Relaxed point defects in NiAs2O4 (P42/mbc)

Each is one defect in a periodic cell, named by the atoms that it adds and removes. Nearby atoms may have rearranged, and its site needn't be the most stable one. Unless it was free, the lattice is the bulk crystal's, which may come from another functional.

One interstitial O atom (As8Ni4O17), relaxed in r2SCAN+U with the lattice free:
29
Lattice="0 0 5.6402 8.305 0.0149 5.6402 0.0149 8.3022 5.6402" pbc="T T T"
O 3.105 0.99 2.836
Ni 4.16 0.01 4.241
O 1.586 2.704 4.244
Ni 0.068 4.218 4.238
O 3.299 1.132 5.656
As 1.608 1.49 5.656
O 0.908 5.357 5.656
As 2.627 5.651 5.656
O 5.753 1.523 7.049
Ni 4.16 0.01 7.071
O 1.586 2.704 7.068
Ni 0.068 4.218 7.074
O 2.631 6.881 7.076
As 6.996 1.567 8.476
As 2.818 2.704 8.476
O 7.255 3.26 8.476
O 1.173 5.122 8.476
As 5.612 5.722 8.476
As 1.425 6.844 8.476
O 5.753 1.523 9.904
O 6.854 5.719 9.865
O 2.631 6.881 9.876
As 5.86 2.627 11.296
O 7.496 3.067 11.296
O 4.723 3.772 11.296
As 6.796 6.902 11.296
O 5.082 7.191 11.296
O 6.854 5.719 12.728
O 5.326 7.442 14.116
